Relaxed surfaces of WV3C4 (Pm-3m)

Miller indices refer to the conventional cell with roughly a = 4.2 Å. A slab's termination, or an adsorbate's site, needn't be the most stable one. Unless it was free, the lattice is the bulk crystal's, which may come from another functional.

A (100) slab (24 C, 18 V and 6 W atoms), relaxed in r2SCAN with the first 16 atoms held:
48
Lattice="5.9636 0 0 0 5.9631 0 0 0 25.2818" pbc="T T F"
C 0.001 0 11.587
C 2.983 0 11.587
V 1.492 1.491 11.587
V 4.474 1.491 11.587
C 0.001 2.982 11.587
C 2.983 2.982 11.587
V 1.492 4.472 11.587
V 4.474 4.472 11.587
W 0.001 0 13.695
V 2.983 0 13.695
C 1.492 1.491 13.695
C 4.474 1.491 13.695
V 0.001 2.982 13.695
W 2.983 2.982 13.695
C 1.492 4.472 13.695
C 4.474 4.472 13.695
C 5.963 0 7.294
C 2.981 2.982 7.294
C 2.983 0 7.358
C 0.001 2.982 7.358
V 1.487 1.492 7.509
V 4.469 1.49 7.509
V 1.487 4.471 7.509
V 4.469 4.473 7.509
V 2.985 0 9.518
W 5.962 0 9.502
C 1.491 1.489 9.459
C 4.473 1.492 9.459
V 0.003 2.982 9.518
W 2.98 2.982 9.502
C 1.491 4.474 9.459
C 4.473 4.471 9.459
V 1.49 1.496 15.75
V 4.472 1.485 15.75
V 1.49 4.467 15.75
V 4.472 4.478 15.75
C 0.003 0 15.828
C 2.981 0 15.818
C 2.984 2.982 15.828
C 5.963 2.982 15.818
V 2.985 0 17.737
V 0.003 2.982 17.737
W 0.002 0 17.775
W 2.984 2.982 17.775
C 1.491 1.491 17.987
C 4.473 1.49 17.987
C 1.491 4.472 17.987
C 4.473 4.473 17.987
